Relaxed structures: Ia-3 La2O3(110) on Cmcm InI(001)

2 cells of La2O3(110) on 6 of InI(001), with [1-11] along [100]; the film is strained by +3.4% and −2.2% in the plane and −0.3% along its normal. The learned potential PET-MAD placed the film on the substrate, for up to three pairs of terminations. DFT then relaxed up to 6 Å on each side of the interface, with the rest of the substrate held and the rest of the film rigid, and the same atoms of each slab alone.

The strained slab of Ia-3 La2O3(110) alone (80 La and 120 O atoms), relaxed in r2SCAN+rVV10:
200
Lattice="-9.7038 0 0 -2.426 -18.9427 0 0 0 32" pbc="T T F"
O -11.568 -18.706 6.944
O -2.252 -11.316 6.88
O -5.504 -9.234 6.944
O -5.891 -1.845 6.879
La -2.515 -16.453 6.99
La -6.155 -6.981 6.99
O -8.263 -13.174 7.14
O -2.198 -3.703 7.14
La -9.134 -18.621 7.158
La -6.114 -13.872 7.183
La -3.07 -9.15 7.158
La -9.753 -4.4 7.183
O -3.797 -14.422 7.32
La -9.689 -11.261 7.31
O -7.435 -4.951 7.32
La -3.624 -1.789 7.31
O -6.804 -18.386 7.38
O -10.444 -8.914 7.381
O -10.093 -16.249 7.504
O -4.028 -6.778 7.505
La -3.111 -12.545 8.691
La -6.749 -3.073 8.691
O -6.798 -15.259 8.835
O -10.437 -5.787 8.835
O -3.401 -17.168 8.934
O -5.58 -12.489 8.909
O -7.04 -7.696 8.934
O -9.218 -3.018 8.909
La -9.143 -14.637 8.959
La -6.104 -10.031 9.045
La -3.078 -5.166 8.959
La -9.742 -0.56 9.045
O -10.457 -12.59 9.118
O -8.469 -10.345 9.141
O -4.392 -3.118 9.118
O -2.404 -0.874 9.141
O -3.628 -10.087 9.188
O -7.267 -0.615 9.188
La -5.788 -17.526 9.254
La -9.427 -8.054 9.254
O -10.047 -16.058 10.758
La -5.885 -13.993 10.836
O -3.428 -13.773 10.823
O -3.982 -6.587 10.758
La -9.524 -4.521 10.836
O -7.067 -4.301 10.823
O -6.953 -18.712 10.991
La -2.736 -16.167 11.049
La -9.443 -11.428 11.049
O -10.592 -9.24 10.991
La -6.375 -6.695 11.048
La -3.378 -1.956 11.049
O -8.263 -13.605 11.084
O -2.198 -4.134 11.084
O -11.769 -18.564 11.264
La -9.319 -18.347 11.267
O -5.166 -16.23 11.334
O -5.704 -9.092 11.264
La -3.255 -8.876 11.267
O -8.805 -6.758 11.334
La -9.437 -14.838 12.81
La -3.372 -5.366 12.81
O -5.546 -12.812 12.885
O -8.392 -10.236 12.897
O -9.185 -3.341 12.885
O -2.327 -0.764 12.897
La -6.067 -17.652 13.049
La -3.055 -12.876 13.019
O -10.414 -12.503 12.972
La -9.706 -8.18 13.049
La -6.694 -3.404 13.019
O -4.349 -3.032 12.972
O -3.553 -10.465 13.082
O -7.192 -0.993 13.082
O -8.411 -17.059 13.193
O -2.063 -15.23 13.158
La -6.03 -10.428 13.249
O -2.346 -7.588 13.193
O -5.702 -5.759 13.158
La -9.669 -0.957 13.249
O -5.274 -16.138 14.744
O -8.913 -6.667 14.744
O -8.498 -14.013 14.848
La -9.236 -11.572 14.825
O -2.433 -4.542 14.848
La -3.171 -2.1 14.825
O -11.53 -18.217 14.905
O -5.466 -8.745 14.905
La -9.118 -18.54 15.03
La -6.084 -13.802 15.033
La -3.053 -9.069 15.03
La -9.723 -4.33 15.033
O -6.708 -18.862 15.153
La -2.932 -16.028 15.239
O -3.673 -13.593 15.217
O -10.347 -9.39 15.153
La -6.571 -6.557 15.239
O -7.312 -4.122 15.217
O -6.896 -11.467 15.321
O -0.831 -1.996 15.321
La -6.14 -17.177 16.814
La -9.779 -7.706 16.814
O -10.107 -12.364 16.905
O -3.757 -10.541 16.868
O -4.042 -2.892 16.905
O -7.396 -1.07 16.868
O -8.615 -17.139 16.979
La -9.113 -14.729 17.043
La -6.103 -9.948 17.015
O -2.55 -7.668 16.979
La -3.048 -5.258 17.043
La -9.742 -0.477 17.015
O -11.461 -15.093 17.09
O -5.396 -5.622 17.09
O -3.776 -17.367 17.167
O -6.621 -14.799 17.181
O -7.415 -7.896 17.167
O -10.26 -5.327 17.181
La -2.73 -12.764 17.251
La -6.369 -3.293 17.251
O -7.013 -11.345 18.733
O -0.948 -1.873 18.733
La -8.929 -18.721 18.796
O -6.465 -18.509 18.81
La -2.864 -9.25 18.796
O -10.104 -9.038 18.81
La -2.747 -16.166 19.027
O -3.906 -13.981 18.962
La -9.42 -11.434 19.026
La -6.386 -6.695 19.027
O -7.545 -4.509 18.962
La -3.355 -1.963 19.026
O -11.292 -18.352 19.091
O -5.227 -8.88 19.091
O -8.735 -13.83 19.24
O -2.67 -4.359 19.24
La -6.273 -13.619 19.254
O -2.121 -11.519 19.319
La -9.912 -4.147 19.254
O -5.76 -2.048 19.319
La -6.401 -10.121 20.798
La -0.336 -0.649 20.798
O -8.578 -17.518 20.86
O -3.748 -17.23 20.944
O -11.406 -14.959 20.865
O -2.513 -8.046 20.86
O -7.388 -7.759 20.944
O -5.341 -5.487 20.865
La -6.081 -17.62 20.977
O -6.588 -15.218 21.019
La -3.048 -12.909 21.013
La -9.72 -8.149 20.977
O -10.227 -5.747 21.019
La -6.687 -3.437 21.013
O -5.377 -12.336 21.147
O -9.016 -2.865 21.147
La -9.049 -15.171 21.175
O -8.742 -10.52 21.157
La -2.984 -5.7 21.175
O -2.677 -1.048 21.157
O -2.3 -11.346 22.746
O -5.939 -1.875 22.746
O -11.53 -18.69 22.792
La -2.598 -16.249 22.805
O -5.465 -9.219 22.792
La -6.237 -6.778 22.805
O -8.487 -13.55 22.931
O -2.422 -4.079 22.931
La -9.113 -18.489 23.052
O -3.643 -14.075 23.108
La -6.032 -13.855 23.055
La -3.048 -9.018 23.052
O -7.282 -4.603 23.108
La -9.671 -4.384 23.055
O -6.671 -18.318 23.192
O -10.31 -8.847 23.192
La -9.593 -11.325 23.283
La -3.528 -1.854 23.283
O -9.944 -16.143 23.372
O -3.879 -6.672 23.372
O -5.574 -12.19 24.568
O -9.213 -2.719 24.568
O -6.904 -15.471 24.743
La -3.147 -12.295 24.699
O -0.839 -6 24.743
La -6.786 -2.824 24.699
O -3.561 -17.106 24.75
O -7.2 -7.635 24.75
La -9.109 -14.662 24.852
O -10.572 -12.936 24.945
O -8.443 -10.247 24.924
La -6.08 -9.977 24.88
La -3.044 -5.19 24.852
O -4.507 -3.465 24.945
O -2.378 -0.776 24.924
La -9.719 -0.506 24.88
La -5.697 -17.512 25.078
O -3.647 -10.022 25.063
La -9.336 -8.04 25.078
O -7.287 -0.551 25.063

The interface (60 I, 60 In, 80 La and 120 O atoms), relaxed in r2SCAN+rVV10:
320
Lattice="-9.7038 0 0 -2.426 -18.9427 0 0 0 56" pbc="T T F"
I -9.709 -17.314 6.994
I -4.857 -17.314 6.994
I -7.283 -11 6.994
I -2.431 -11 6.994
I -9.709 -4.685 6.994
I -4.857 -4.685 6.994
In -9.713 -14.138 7.099
In -4.861 -14.138 7.099
In -7.287 -7.824 7.099
In -2.435 -7.824 7.099
In -9.713 -1.51 7.099
In -4.861 -1.51 7.099
In -7.264 -17.766 9.245
In -2.412 -17.766 9.245
In -9.69 -11.452 9.245
In -4.838 -11.452 9.245
In -7.264 -5.138 9.245
In -2.412 -5.138 9.245
I -7.282 -14.56 9.34
I -2.43 -14.56 9.34
I -9.708 -8.245 9.34
I -4.856 -8.245 9.34
I -7.282 -1.931 9.34
I -2.43 -1.931 9.34
I -9.704 -17.095 11.735
I -4.852 -17.095 11.735
In -9.704 -13.888 11.735
In -4.852 -13.888 11.735
I -7.278 -10.781 11.735
I -2.426 -10.781 11.735
In -7.278 -7.573 11.735
In -2.426 -7.573 11.735
I -9.704 -4.467 11.735
I -4.852 -4.467 11.735
In -9.704 -1.259 11.735
In -4.852 -1.259 11.735
In -7.278 -17.684 14.09
In -2.426 -17.684 14.09
I -7.278 -14.476 14.09
I -2.426 -14.476 14.09
In -9.704 -11.369 14.09
In -4.852 -11.369 14.09
I -9.704 -8.162 14.09
I -4.852 -8.162 14.09
In -7.278 -5.055 14.09
In -2.426 -5.055 14.09
I -7.278 -1.847 14.09
I -2.426 -1.847 14.09
I -9.704 -17.095 16.446
I -4.852 -17.095 16.446
In -9.704 -13.888 16.446
In -4.852 -13.888 16.446
I -7.278 -10.781 16.446
I -2.426 -10.781 16.446
In -7.278 -7.573 16.446
In -2.426 -7.573 16.446
I -9.704 -4.467 16.446
I -4.852 -4.467 16.446
In -9.704 -1.259 16.446
In -4.852 -1.259 16.446
In -7.278 -17.684 18.801
In -2.426 -17.684 18.801
I -7.278 -14.476 18.801
I -2.426 -14.476 18.801
In -9.704 -11.369 18.801
In -4.852 -11.369 18.801
I -9.704 -8.162 18.801
I -4.852 -8.162 18.801
In -7.278 -5.055 18.801
In -2.426 -5.055 18.801
I -7.278 -1.847 18.801
I -2.426 -1.847 18.801
I -9.704 -17.095 21.157
I -4.852 -17.095 21.157
In -9.704 -13.888 21.157
In -4.852 -13.888 21.157
I -7.278 -10.781 21.157
I -2.426 -10.781 21.157
In -7.278 -7.573 21.157
In -2.426 -7.573 21.157
I -9.704 -4.467 21.157
I -4.852 -4.467 21.157
In -9.704 -1.259 21.157
In -4.852 -1.259 21.157
In -7.278 -17.684 23.512
In -2.426 -17.684 23.512
I -7.278 -14.476 23.512
I -2.426 -14.476 23.512
In -9.704 -11.369 23.512
In -4.852 -11.369 23.512
I -9.704 -8.162 23.512
I -4.852 -8.162 23.512
In -7.278 -5.055 23.512
In -2.426 -5.055 23.512
I -7.278 -1.847 23.512
I -2.426 -1.847 23.512
In -9.765 -1.457 25.608
I -7.299 -10.782 25.696
In -7.271 -7.706 25.657
I -9.662 -17.01 25.761
In -2.471 -7.496 25.785
I -9.764 -4.516 25.836
I -4.837 -4.396 25.788
I -4.717 -17.058 25.937
In -4.696 -13.802 25.89
In -9.892 -13.664 26.078
I -2.326 -10.768 26.303
In -4.822 -0.809 26.28
In -11.809 -18 27.593
In -7.076 -5.3 27.827
I -7.207 -14.472 27.872
I -7.47 -2.148 28.076
I -4.991 -8.37 28.167
I -9.637 -7.978 28.261
I -2.163 -1.653 28.406
I -2.245 -14.443 28.712
In -10.023 -11.011 28.743
In -2.904 -6.07 28.708
In -6.967 -11.649 29.166
In -6.926 -18.753 29.259
O -10.994 -10.942 30.669
O -5.949 -17.635 30.835
La -3.474 -17.577 30.808
O -7.413 -12.871 30.901
La -7.201 -7.996 30.905
O -2.73 -6.005 30.886
O -4.866 -1.444 30.888
La -3.574 -10.21 31.008
La -6.415 -15.162 31.072
La -9.989 -5.574 31.074
O -1.389 -3.464 31.101
La -7.159 -0.841 31.098
La -9.723 -13.358 31.24
O -7.542 -5.781 31.181
La -3.625 -3.572 31.181
O -10.972 -17.974 31.344
O -8.6 -15.397 31.479
O -4.081 -15.611 31.576
O -5.017 -8.437 31.566
O -9.514 -7.771 31.601
O -4.339 -11.709 32.531
O -7.962 -2.284 32.642
O -3.861 -18.919 32.696
La -9.948 -9.67 32.719
O -7.517 -9.53 32.715
La -3.861 -0.173 32.737
O -10.963 -14.405 32.915
O -2.621 -9.308 32.912
La -3.705 -7.042 32.884
O -4.79 -4.851 32.861
O -8.667 -18.782 33.035
La -9.861 -16.596 32.974
La -6.76 -11.837 32.957
La -0.682 -2.365 32.972
O -9.178 -12.047 33.143
O -6.057 -14.174 33.225
La -3.599 -14.026 33.203
O -9.624 -4.735 33.231
La -7.166 -4.557 33.175
O -3.122 -2.436 33.203
La -3.725 -10.47 34.728
O -5.912 -17.944 34.807
O -9.546 -8.548 34.828
O -2.65 -5.891 34.813
La -7.375 -1.04 34.789
La -3.431 -18.003 34.93
O -8.766 -15.375 34.867
La -7.042 -8.569 34.908
O -4.678 -8.167 34.9
O -10.789 -17.678 34.962
O -3.897 -15.599 35.046
La -10.066 -13.341 34.985
O -7.501 -6.156 34.992
La -3.978 -3.866 34.98
O -2.7 -12.693 35.116
O -6.028 -10.89 35.071
O -6.314 -3.251 35.126
O -9.693 -1.412 35.093
La -6.397 -15.552 35.18
La -9.99 -6.132 35.15
O -9.257 -11.803 36.671
O -3.192 -2.332 36.671
La -9.58 -16.708 36.752
O -5.809 -13.882 36.832
O -2.776 -9.678 36.775
La -3.515 -7.237 36.752
O -9.448 -4.411 36.832
O -6.415 -0.207 36.775
La -6.428 -18.938 36.959
La -3.396 -14.205 36.956
La -10.067 -9.467 36.959
La -7.035 -4.734 36.956
O -4.017 -18.729 37.144
O -10.691 -14.527 37.08
O -7.656 -9.258 37.144
O -4.626 -5.056 37.08
O -7.24 -16.604 37.248
La -6.914 -11.693 37.166
O -1.175 -7.133 37.248
La -0.849 -2.222 37.166
La -10.123 -12.842 38.741
La -4.058 -3.371 38.741
O -10.45 -17.5 38.832
O -4.101 -15.678 38.795
O -4.385 -8.029 38.832
O -7.739 -6.207 38.795
La -6.446 -15.085 38.941
O -2.893 -12.805 38.906
La -10.085 -5.613 38.941
O -6.532 -3.333 38.906
O -5.739 -10.759 39.017
La -3.392 -10.394 38.97
O -9.378 -1.287 39.017
La -7.031 -0.923 38.97
O -7.759 -13.032 39.094
O -10.603 -10.464 39.108
O -1.694 -3.561 39.094
O -4.538 -0.993 39.108
La -3.074 -17.901 39.178
La -6.713 -8.429 39.178
O -7.356 -16.481 40.66
La -3.207 -14.387 40.723
O -10.447 -14.174 40.737
O -1.291 -7.01 40.66
La -6.846 -4.915 40.723
O -4.383 -4.703 40.737
O -7.889 -9.646 40.889
O -1.824 -0.175 40.889
La -9.764 -16.571 40.953
O -5.571 -14.017 41.018
La -6.73 -11.831 40.954
La -3.699 -7.1 40.953
O -9.21 -4.545 41.018
La -0.665 -2.36 40.954
La -6.617 -18.755 41.181
O -2.465 -16.656 41.245
O -3.013 -9.495 41.167
La -10.256 -9.284 41.181
O -6.104 -7.184 41.245
O -6.652 -0.024 41.167
La -6.748 -15.239 42.726
La -10.387 -5.767 42.726
O -2.857 -13.213 42.801
O -5.703 -10.636 42.813
O -6.496 -3.741 42.801
O -9.342 -1.165 42.813
La -10.07 -13.277 42.935
O -7.725 -12.904 42.888
La -4.005 -3.805 42.935
O -1.66 -3.433 42.888
La -3.378 -18.053 42.965
O -10.568 -10.866 42.998
La -7.017 -8.581 42.965
O -4.503 -1.394 42.998
O -5.722 -17.46 43.109
O -9.078 -15.631 43.074
O -9.361 -7.989 43.109
O -3.013 -6.16 43.074
La -3.341 -10.829 43.165
La -6.98 -1.358 43.165
O -2.569 -16.532 44.643
O -6.208 -7.06 44.643
O -5.814 -14.398 44.74
La -6.554 -11.971 44.734
O -9.453 -4.927 44.74
La -0.489 -2.5 44.734
O -8.845 -18.612 44.83
O -2.78 -9.14 44.83
La -3.408 -14.186 44.925
La -10.069 -9.479 44.918
La -7.047 -4.715 44.925
La -4.004 -0.008 44.918
O -7.653 -9.797 45.027
O -1.588 -0.325 45.027
La -9.96 -16.433 45.105
O -10.689 -13.996 45.137
La -3.895 -6.962 45.105
O -4.624 -4.524 45.137
O -4.196 -11.855 45.211
O -7.835 -2.383 45.211
La -3.47 -17.618 46.717
La -7.109 -8.146 46.717
O -5.89 -17.569 46.833
O -7.471 -12.817 46.785
O -10.746 -10.933 46.811
O -9.529 -8.097 46.833
O -1.407 -3.345 46.785
O -4.681 -1.461 46.811
La -6.469 -15.169 46.931
La -10.108 -5.697 46.931
La -3.385 -10.36 46.993
La -7.024 -0.889 46.993
O -10.777 -17.741 47.104
O -8.841 -15.538 47.079
O -4 -15.165 47.066
O -4.712 -8.27 47.104
O -2.776 -6.067 47.079
O -7.639 -5.694 47.066
La -9.86 -13.215 47.3
La -3.795 -3.744 47.3
O -4.269 -11.95 48.459
O -7.384 -9.594 48.492
O -7.908 -2.479 48.459
O -1.319 -0.122 48.492
La -9.822 -9.735 48.616
La -3.757 -0.264 48.616
O -8.441 -18.459 48.826
La -9.799 -16.638 48.799
O -11.116 -14.662 48.805
La -6.79 -11.885 48.767
O -2.376 -8.988 48.826
La -3.734 -7.167 48.799
O -5.051 -5.191 48.805
La -0.726 -2.414 48.767
O -6.024 -14.23 49.005
La -3.721 -14.047 49.022
O -9.663 -4.758 49.005
La -7.36 -4.575 49.022
O -9.09 -11.892 49.063
O -3.025 -2.42 49.063

The strained slab of Ia-3 La2O3(110) alone (80 La and 120 O atoms), relaxed in r2SCAN+rVV10:
200
Lattice="-9.7038 0 0 -2.426 -18.9427 0 0 0 32" pbc="T T F"
La -3.495 -17.46 6.923
O -7.336 -12.81 6.917
La -7.134 -7.989 6.923
O -1.271 -3.338 6.917
O -10.96 -11.16 7.036
O -4.895 -1.689 7.036
O -5.823 -17.425 7.146
La -6.398 -15.059 7.113
La -3.364 -10.303 7.101
O -9.462 -7.954 7.146
La -10.037 -5.588 7.113
La -7.003 -0.832 7.101
O -10.908 -17.939 7.202
O -4.843 -8.468 7.202
O -8.617 -15.357 7.334
O -3.871 -15.308 7.266
La -9.619 -13.15 7.284
O -2.552 -5.886 7.334
O -7.511 -5.837 7.266
La -3.554 -3.678 7.283
O -4.269 -11.715 8.614
O -7.908 -2.243 8.614
O -3.781 -18.87 8.729
La -9.882 -9.645 8.676
O -7.42 -9.399 8.729
La -3.817 -0.174 8.676
La -9.802 -16.54 8.901
O -10.882 -14.353 8.94
La -6.68 -11.803 8.917
La -3.737 -7.069 8.901
O -4.817 -4.882 8.94
La -0.616 -2.332 8.917
O -8.634 -18.755 8.976
O -2.569 -9.283 8.976
O -5.989 -14.19 9.223
La -3.511 -13.996 9.206
O -9.052 -11.974 9.231
O -9.628 -4.719 9.223
La -7.15 -4.524 9.206
O -2.987 -2.503 9.231
O -5.888 -17.974 10.813
O -8.712 -15.384 10.849
La -3.697 -10.482 10.78
O -9.527 -8.503 10.813
O -2.647 -5.913 10.849
La -7.336 -1.01 10.78
O -10.74 -17.657 10.93
O -4.675 -8.186 10.93
La -3.388 -18.016 10.963
O -3.853 -15.606 11.017
La -10.009 -13.34 11.003
La -7.027 -8.544 10.963
O -7.492 -6.134 11.017
La -3.945 -3.869 11.003
O -2.657 -12.698 11.149
O -6.001 -10.886 11.094
O -6.296 -3.227 11.149
O -9.64 -1.415 11.094
La -6.353 -15.573 11.179
La -9.992 -6.102 11.179
O -9.23 -11.8 12.682
O -3.166 -2.329 12.682
La -9.553 -16.705 12.762
O -5.783 -13.879 12.843
O -2.75 -9.675 12.786
La -3.489 -7.234 12.762
O -9.422 -4.408 12.843
O -6.389 -0.204 12.786
La -6.402 -18.935 12.97
La -3.37 -14.202 12.967
La -10.041 -9.464 12.97
La -7.009 -4.731 12.967
O -10.664 -14.524 13.091
O -4.599 -5.053 13.091
O -3.99 -18.726 13.155
La -6.888 -11.69 13.177
O -7.629 -9.255 13.155
La -0.823 -2.219 13.177
O -7.213 -16.601 13.259
O -1.148 -7.13 13.259
O -10.424 -17.497 14.843
O -4.074 -15.675 14.806
La -10.096 -12.839 14.752
O -4.359 -8.026 14.843
O -7.713 -6.203 14.806
La -4.032 -3.368 14.752
O -2.867 -12.801 14.916
O -6.506 -3.33 14.916
La -6.42 -15.081 14.952
O -5.713 -10.755 15.028
La -3.366 -10.391 14.98
La -10.059 -5.61 14.952
O -9.352 -1.284 15.028
La -7.004 -0.92 14.98
O -7.733 -13.029 15.105
O -10.577 -10.461 15.119
O -1.668 -3.558 15.105
O -4.512 -0.989 15.119
La -3.047 -17.897 15.189
La -6.686 -8.426 15.189
O -7.33 -16.478 16.671
La -3.181 -14.384 16.734
O -10.421 -14.171 16.748
O -1.265 -7.007 16.671
La -6.82 -4.912 16.734
O -4.356 -4.7 16.748
O -7.862 -9.643 16.9
O -1.797 -0.171 16.9
La -9.737 -16.568 16.964
O -5.545 -14.014 17.029
La -6.703 -11.828 16.965
La -3.672 -7.096 16.964
O -9.183 -4.542 17.029
La -0.638 -2.357 16.965
La -6.59 -18.752 17.192
O -2.987 -9.492 17.178
La -10.229 -9.281 17.192
O -6.626 -0.021 17.178
O -2.438 -16.653 17.256
O -6.077 -7.181 17.256
La -6.722 -15.235 18.737
La -10.361 -5.764 18.737
O -2.831 -13.21 18.812
O -5.677 -10.633 18.824
O -6.47 -3.738 18.812
O -9.316 -1.162 18.824
La -10.044 -13.274 18.946
O -7.699 -12.901 18.899
La -3.979 -3.802 18.946
O -1.634 -3.43 18.899
La -3.351 -18.049 18.975
O -10.542 -10.863 19.009
La -6.99 -8.578 18.975
O -4.477 -1.391 19.009
O -5.696 -17.457 19.12
O -9.052 -15.628 19.085
O -9.335 -7.986 19.12
O -2.987 -6.157 19.085
La -3.314 -10.826 19.176
La -6.953 -1.355 19.176
O -2.543 -16.529 20.654
La -6.527 -11.968 20.745
O -6.182 -7.057 20.654
La -0.463 -2.497 20.745
O -8.819 -18.608 20.841
O -5.787 -14.395 20.751
O -2.754 -9.137 20.841
O -9.426 -4.924 20.751
La -3.382 -14.183 20.935
La -10.042 -9.476 20.929
La -7.021 -4.712 20.935
La -3.977 -0.005 20.929
O -7.627 -9.793 21.038
O -1.562 -0.322 21.038
La -9.934 -16.43 21.116
O -10.662 -13.993 21.148
La -3.869 -6.959 21.116
O -4.598 -4.521 21.148
O -4.17 -11.851 21.222
O -7.808 -2.38 21.222
La -3.444 -17.615 22.728
La -7.083 -8.143 22.728
O -5.864 -17.565 22.844
O -7.445 -12.814 22.796
O -10.72 -10.93 22.822
O -9.503 -8.094 22.844
O -1.38 -3.342 22.796
O -4.655 -1.458 22.822
La -6.442 -15.166 22.942
La -10.082 -5.694 22.942
La -3.359 -10.357 23.004
La -6.998 -0.886 23.004
O -10.751 -17.738 23.115
O -8.815 -15.535 23.09
O -3.974 -15.162 23.076
O -4.686 -8.267 23.115
O -2.75 -6.064 23.09
O -7.612 -5.691 23.076
La -9.834 -13.212 23.31
La -3.769 -3.741 23.31
O -4.243 -11.947 24.47
O -7.358 -9.59 24.503
O -7.882 -2.476 24.47
O -1.293 -0.119 24.503
La -9.796 -9.732 24.627
La -3.731 -0.261 24.627
O -8.415 -18.456 24.837
La -9.773 -16.635 24.81
O -11.089 -14.659 24.816
La -6.764 -11.882 24.778
O -2.35 -8.985 24.837
La -3.708 -7.164 24.81
O -5.024 -5.188 24.816
La -0.699 -2.411 24.778
O -5.998 -14.226 25.016
La -3.694 -14.044 25.033
O -9.637 -4.755 25.016
La -7.333 -4.572 25.033
O -9.064 -11.889 25.074
O -2.999 -2.417 25.074
